Relaxed point defects in CdSnF4 (C2/c)

Each is one defect in a periodic cell, named by the atoms that it adds and removes. Nearby atoms may have rearranged, and its site needn't be the most stable one. Unless it was free, the lattice is the bulk crystal's, which may come from another functional.

One F vacancy (Cd10F39Sn10, charge +1), relaxed in r2SCAN:
59
Lattice="6.6732 -7.9621 0.0639 -8.8263 -2.654 5.0378 -4.5201 -7.9621 -5.1657" pbc="T T T"
F -2.319 -10.1 -4.626
Sn 1.508 -14.609 -3.926
F -1.087 -12.747 -3.091
F -1.095 -7.42 -3.047
F -4.388 -13.664 -2.705
F -0.156 -15.508 -2.623
Cd -2.279 -14.593 -2.597
F 2.264 -11.148 -2.611
Cd -2.263 -9.261 -2.6
F -4.322 -8.215 -2.572
F -0.138 -10.21 -2.507
F -3.549 -11.017 -2.133
F -3.511 -16.387 -2.014
Sn -6.059 -9.219 -1.363
Sn -6.105 -14.609 -1.342
Sn 0.476 -11.924 -1.284
Sn 0.51 -6.586 -1.327
F -2.123 -3.095 -0.663
F -2.253 -13.777 -0.555
F -8.81 -11.137 -0.606
F -2.199 -8.413 -0.552
F -12.126 -10.202 -0.182
F -7.87 -13.749 -0.066
Cd -3.335 -11.868 -0.134
Cd -9.98 -9.311 -0.08
F -5.423 -7.488 -0.133
F -1.29 -5.711 -0.064
F -5.378 -12.957 0.01
F -1.228 -10.979 -0.035
F 1.224 -10.255 -0.017
F -7.861 -8.364 -0.048
F 1.185 -4.878 -0.048
Cd 3.321 -9.304 0.064
F 5.457 -8.366 0.116
Cd -3.313 -6.714 0.189
F -4.342 -4.841 0.418
F -4.544 -10.084 0.484
F 2.082 -7.528 0.57
F -4.648 -15.653 0.764
Sn -7.223 -12.026 1.19
Sn -7.205 -6.659 1.197
Sn -0.571 -4.008 1.223
Sn -0.48 -9.313 1.281
F -3.061 -12.589 1.929
F -3.176 -2.231 1.988
F -3.256 -7.532 2.216
Cd -4.332 -14.297 2.374
F -6.51 -8.375 2.433
F -6.499 -3.082 2.412
F -8.968 -7.487 2.493
Cd -4.389 -4.007 2.505
F -2.23 -10.141 2.638
Cd -4.422 -9.406 2.581
F -2.296 -4.982 2.588
F -5.583 -11.238 3.016
F -5.588 -5.808 3.013
Sn -8.206 -3.94 3.756
F -4.37 -8.578 4.663
Cd -5.506 -6.645 5.048

One F vacancy (Cd10F39Sn10, charge -1), loosely relaxed in r2SCAN:
59
Lattice="6.6732 -7.9621 0.0639 -8.8263 -2.654 5.0378 -4.5201 -7.9621 -5.1657" pbc="T T T"
F -2.339 -10.115 -4.614
Sn 1.47 -14.631 -3.888
F -0.996 -12.916 -3.22
F -1.205 -7.419 -3.106
Cd -2.269 -14.622 -2.647
F -0.144 -10.221 -2.593
Cd -2.271 -9.283 -2.598
F -4.429 -8.425 -2.638
F -0.179 -15.541 -2.507
F -4.306 -13.583 -2.476
F 2.37 -10.963 -2.461
Cd -2.596 -4.837 -2.249
F -3.532 -16.305 -2.002
F -3.37 -11.114 -2.032
Sn -6.025 -14.517 -1.299
Sn -6.125 -9.264 -1.313
Sn 0.605 -11.92 -1.222
Sn 0.635 -6.599 -1.218
F -2.096 -13.807 -0.577
F -8.846 -11.067 -0.59
F -1.989 -3.204 -0.616
F -2.101 -8.608 -0.502
Cd -3.385 -6.559 -0.334
F -12.253 -10.081 -0.191
F 1.149 -10.088 -0.172
Cd -9.943 -14.545 -0.094
F -5.423 -12.832 -0.059
Cd 3.339 -9.429 -0.142
Cd -10.096 -9.277 -0.101
F -5.501 -7.599 -0.115
F -7.804 -13.697 0.044
Cd -3.314 -11.975 -0.023
F -7.965 -8.387 0.031
F 1.313 -4.903 -0.032
F -1.175 -11.076 0.088
F 5.349 -8.335 0.128
F -0.988 -5.851 0.305
F -4.537 -10.14 0.416
F 2.217 -7.504 0.47
F -4.736 -4.616 0.495
F -4.578 -15.377 0.594
Sn -0.666 -9.268 1.202
Sn -7.417 -6.629 1.207
Sn -7.178 -11.986 1.293
Sn -0.547 -3.99 1.276
F -3.239 -7.384 1.732
F -2.757 -12.767 1.927
F -3.271 -2.176 1.875
Cd -4.416 -9.124 2.382
F -2.354 -10.152 2.537
F -6.543 -8.361 2.5
F 0.088 -11.002 2.556
F -8.983 -7.547 2.581
Cd -4.422 -3.949 2.556
F -2.257 -4.817 2.654
F -5.473 -11.037 2.961
F -5.558 -5.77 3.068
Sn -8.321 -3.949 3.676
F -4.148 -8.401 4.483

One Cd vacancy (Cd9F40Sn10, charge -2), loosely relaxed in r2SCAN:
59
Lattice="6.6732 -7.9621 0.0639 -8.8263 -2.654 5.0378 -4.5201 -7.9621 -5.1657" pbc="T T T"
Cd -1.167 -11.995 -5.057
F -2.237 -10.057 -4.719
Sn 1.706 -14.621 -3.817
F -0.503 -7.74 -3.158
F -1.21 -12.946 -3.081
Cd -2.214 -9.109 -2.736
F -4.287 -13.539 -2.637
F -4.367 -8.342 -2.63
F -0.154 -15.545 -2.533
F -0.234 -10.354 -2.534
Cd -2.307 -14.781 -2.429
F 2.269 -11.099 -2.319
F -3.312 -10.942 -2.087
F -3.31 -5.883 -2.129
F -4.005 -16.164 -2.014
Sn 0.487 -6.658 -1.356
Sn -5.973 -14.596 -1.305
Sn -6.229 -9.269 -1.349
Sn 0.521 -11.938 -1.225
F -1.985 -8.224 -0.754
F -8.329 -11.288 -0.645
F -2.14 -3.165 -0.521
F -2.29 -13.832 -0.445
F -5.481 -12.729 -0.304
F -7.881 -8.31 -0.209
F -5.468 -7.498 -0.154
Cd -3.357 -11.892 -0.111
F 1.221 -4.803 -0.132
F -12.143 -10.266 0.013
F 1.19 -10.257 -0.006
Cd 3.328 -9.326 0.041
Cd -3.332 -6.597 -0.046
F -1.196 -5.659 0.009
F -1.227 -11.117 0.127
F -7.868 -13.807 0.165
F 5.463 -8.423 0.154
F -5.031 -15.243 0.518
F -4.474 -10.068 0.479
F -4.526 -4.787 0.454
F 1.992 -7.687 0.744
Sn -7.32 -6.73 1.116
Sn -7.392 -11.933 1.174
Sn -0.519 -3.983 1.235
Sn -0.492 -9.261 1.364
F -3.197 -7.597 1.857
F -3.34 -12.717 1.951
F -3.365 -2.075 2.059
F -6.604 -8.458 2.29
F -2.272 -4.82 2.327
F -9.05 -7.606 2.449
Cd -4.437 -14.552 2.505
Cd -4.415 -9.286 2.517
Cd -4.394 -4.021 2.534
F -6.459 -3.012 2.521
F -2.228 -10.118 2.75
F -5.488 -5.86 3.083
F -5.631 -10.979 3.174
Sn -8.19 -3.887 3.858
F -4.346 -8.503 4.554

One Sn vacancy (Cd10F40Sn9, charge -2), loosely relaxed in r2SCAN:
59
Lattice="6.6732 -7.9621 0.0639 -8.8263 -2.654 5.0378 -4.5201 -7.9621 -5.1657" pbc="T T T"
Cd -1.216 -11.915 -5.104
F -2.442 -10.156 -4.548
F -1.142 -12.71 -3.058
F -1.141 -7.456 -3.083
F -4.396 -13.754 -2.655
F 2.318 -10.971 -2.715
Cd -2.232 -14.597 -2.555
F -0.112 -10.187 -2.601
Cd -2.279 -9.309 -2.552
F -6.892 -7.561 -2.296
F -3.348 -16.456 -2.077
F -3.489 -11.133 -2.05
F -4.242 -8.346 -1.973
F -3.583 -5.589 -1.976
Sn 0.635 -11.988 -1.429
Sn -6.247 -14.668 -1.27
Sn -6.087 -9.182 -1.271
Sn 0.559 -6.624 -1.217
F -8.901 -11.117 -0.668
F 5.312 -8.244 -0.58
F -2.119 -3.15 -0.561
F -2.136 -13.734 -0.529
F -1.917 -8.472 -0.54
F -12.074 -10.18 -0.442
F -5.479 -12.83 -0.16
F 1.326 -10.27 -0.16
Cd -3.409 -6.803 -0.181
F -7.909 -13.617 -0.056
F -1.149 -11.037 -0.132
Cd -10.061 -9.29 -0.089
Cd -3.319 -11.929 -0.021
Cd 3.402 -9.261 -0.018
F -1.263 -5.772 0.067
F 1.196 -4.935 0.058
F -7.958 -8.418 0.237
F -5.545 -7.614 0.183
F -4.461 -15.352 0.431
F 2.244 -7.427 0.543
F -4.601 -4.971 0.506
F -4.506 -10.151 0.614
Sn -7.208 -11.893 1.135
Sn -0.445 -9.368 1.157
Sn -7.213 -6.673 1.343
Sn -0.602 -4.087 1.324
F -3.141 -7.586 1.882
F -3.161 -2.23 1.896
F -3.336 -12.751 2.002
F 0.186 -11.111 2.315
F -2.201 -10.263 2.271
Cd -4.417 -14.614 2.499
Cd -4.399 -3.988 2.459
F -2.334 -4.978 2.596
Cd -4.326 -9.379 2.688
F -6.51 -8.325 2.659
F -8.983 -7.534 2.675
F -5.863 -11.021 3.022
F -5.61 -5.777 3.063
Sn -8.356 -3.85 3.721
F -4.103 -8.129 4.447

One interstitial F atom (Cd10F41Sn10, charge -1), loosely relaxed in r2SCAN:
61
Lattice="6.6732 -7.9621 0.0639 -8.8263 -2.654 5.0378 -4.5201 -7.9621 -5.1657" pbc="T T T"
F -2.426 -10.154 -4.662
Sn 1.623 -14.597 -3.783
F -0.986 -7.574 -3.27
F -1.134 -12.764 -3.15
Cd -2.251 -14.566 -2.606
F 2.355 -10.959 -2.57
F -0.122 -10.153 -2.567
Cd -2.254 -9.297 -2.624
F -4.4 -8.366 -2.644
F -0.154 -15.517 -2.539
F -4.379 -13.629 -2.548
F -3.431 -5.892 -2.171
F -3.564 -16.252 -2.107
F -3.469 -11.091 -2.105
Sn -6.223 -9.256 -1.35
Sn -6.145 -14.562 -1.309
Sn 0.471 -6.703 -1.207
Sn 0.524 -11.943 -1.134
F -8.838 -11.258 -0.744
F -2.125 -8.336 -0.662
F -1.892 -2.982 -0.701
F -1.942 -13.657 -0.589
Cd -10.061 -9.434 -0.28
F -8 -8.45 -0.255
F -1.305 -10.844 -0.151
F -5.424 -12.906 -0.078
Cd -3.342 -11.921 -0.078
F -12.197 -10.225 -0.074
F -5.583 -7.439 -0.099
Cd -3.409 -6.641 -0.082
Cd 3.343 -9.361 0
F 1.167 -4.96 0.033
F -7.872 -13.752 0.053
F 1.172 -10.191 0.059
F 5.449 -8.37 0.105
F -1.265 -5.793 0.225
F -3.999 -4.537 0.234
F -4.485 -15.5 0.441
F -4.491 -10.079 0.449
F 2.214 -7.513 0.546
F -6.469 -4.63 0.926
Sn -7.275 -11.994 1.228
Sn -0.619 -9.264 1.295
Sn -7.42 -6.672 1.265
Sn -0.594 -4.042 1.307
F -3.082 -12.932 1.846
F -3.226 -7.544 1.906
F -3.279 -2.17 1.999
Cd -4.557 -4.029 2.331
Cd -4.463 -14.612 2.473
F -2.364 -10.264 2.536
Cd -4.494 -9.274 2.499
F -6.664 -8.604 2.572
F -2.359 -4.898 2.673
F 0.157 -10.75 2.802
F -9.193 -7.724 2.773
F -5.508 -11.181 3.01
F -5.536 -5.948 2.963
Sn -8.359 -3.955 3.79
F -4.279 -8.428 4.505
Cd -5.518 -6.654 5.034

One interstitial Cd atom (Cd11F40Sn10, charge +2), loosely relaxed in r2SCAN:
61
Lattice="6.6732 -7.9621 0.0639 -8.8263 -2.654 5.0378 -4.5201 -7.9621 -5.1657" pbc="T T T"
F -2.33 -10.013 -4.759
Sn 1.609 -14.599 -3.755
F -0.923 -12.559 -3.199
F -1.144 -7.461 -3.166
Cd -2.235 -14.371 -2.966
F -4.416 -13.656 -2.744
Cd -2.306 -9.267 -2.653
F -4.409 -8.368 -2.697
F 2.21 -11.069 -2.63
F -0.166 -15.312 -2.36
F -0.193 -10.108 -2.309
Cd -2.455 -4.09 -2.326
F -3.535 -11.057 -2.183
F -3.655 -5.893 -1.913
F -3.145 -15.895 -1.555
Sn -6.169 -14.535 -1.42
Sn 0.371 -11.94 -1.42
Sn -6.285 -9.253 -1.368
Sn 0.566 -6.53 -1.442
F -2.153 -13.256 -1.003
F -8.581 -11.255 -0.791
F -2.114 -8.701 -0.479
Cd -10.071 -9.712 -0.306
F -2.562 -3.355 -0.267
F -5.471 -12.784 -0.225
F -12.241 -10.238 -0.157
F -7.855 -13.764 -0.09
Cd -3.414 -11.653 -0.052
F -1.134 -5.834 -0.061
Cd 3.271 -9.259 -0.009
F -5.35 -7.614 -0.01
Cd -3.163 -6.831 -0.006
F -7.863 -8.707 0.128
F 5.411 -8.438 0.087
F 1.344 -4.997 0.089
F -1.188 -11.097 0.201
F 1.285 -10.456 0.309
Cd -2.494 -14.831 0.452
F 1.798 -7.679 0.512
F -4.744 -10.095 0.616
F -4.71 -5.274 0.679
F -4.513 -15.714 0.763
Sn -7.137 -11.968 1.135
Sn -0.483 -4.017 1.23
Sn -0.506 -9.361 1.257
Sn -6.484 -6.35 1.255
F -3.401 -13.112 1.664
F -3.307 -7.439 2.124
F -3.31 -1.789 2.083
Cd -4.295 -3.732 2.222
F -2.308 -4.889 2.44
F -2.317 -10.287 2.509
F -6.275 -7.993 2.583
Cd -4.385 -9.349 2.654
F -9.049 -7.408 2.682
F -6.406 -2.856 2.798
F -5.612 -11.175 2.999
F -5.616 -5.495 2.99
Sn -8.317 -3.954 3.831
F -4.526 -8.591 4.7
Cd -5.46 -6.572 4.922

Sn in place of one Cd atom (Cd9F40Sn11, charge +2), loosely relaxed in r2SCAN:
60
Lattice="6.6732 -7.9621 0.0639 -8.8263 -2.654 5.0378 -4.5201 -7.9621 -5.1657" pbc="T T T"
F -2.422 -10.153 -4.569
Sn 1.445 -14.553 -3.788
F -1.225 -7.404 -3.32
F -0.946 -12.783 -3.161
F -4.443 -13.734 -2.652
F -0.156 -15.509 -2.565
Cd -2.281 -14.494 -2.626
F 2.352 -11.036 -2.617
Cd -2.243 -9.389 -2.552
F -4.365 -8.366 -2.602
F -0.081 -10.153 -2.517
Cd -2.205 -3.997 -2.47
F -3.46 -5.756 -2.078
F -3.578 -11.1 -2.016
F -3.296 -16.478 -1.857
Sn -6.309 -14.567 -1.402
Sn -5.969 -9.329 -1.387
Sn 0.545 -11.923 -1.311
Sn 0.585 -6.577 -1.16
F -9.199 -10.976 -0.722
F -2.104 -13.732 -0.606
F -2.105 -8.433 -0.592
F -2.07 -3.046 -0.515
F -11.868 -9.998 -0.377
F -7.928 -13.592 -0.136
F -1.274 -10.954 -0.11
Sn -10.01 -9.29 -0.103
F -5.514 -7.638 -0.06
Cd -3.356 -6.668 -0.083
F -5.424 -12.942 0.001
Cd -3.345 -12 -0.011
F 1.233 -10.217 -0.039
F -1.233 -5.711 0.036
Cd 3.355 -9.257 0.068
F 5.511 -8.285 0.057
F 1.275 -4.973 0.107
F -8.154 -8.577 0.175
F -4.606 -4.917 0.442
F -4.553 -10.158 0.478
F -4.146 -15.561 0.583
F 2.104 -7.492 0.581
Sn -0.586 -9.345 1.154
Sn -7.039 -11.969 1.27
Sn -7.142 -6.653 1.315
Sn -0.545 -4.005 1.303
F -3.225 -7.426 2.01
F -3.215 -2.199 2.002
F -3.144 -12.799 2.05
F 0.06 -11.117 2.317
Cd -4.469 -3.959 2.395
F -2.332 -10.219 2.49
Cd -4.414 -9.285 2.512
F -6.495 -8.356 2.543
F -2.356 -4.885 2.611
F -8.888 -7.457 2.718
F -5.6 -11.146 3.017
F -5.685 -5.776 2.976
Sn -8.359 -3.964 3.655
F -4.275 -8.415 4.548
Cd -5.487 -6.574 5.037
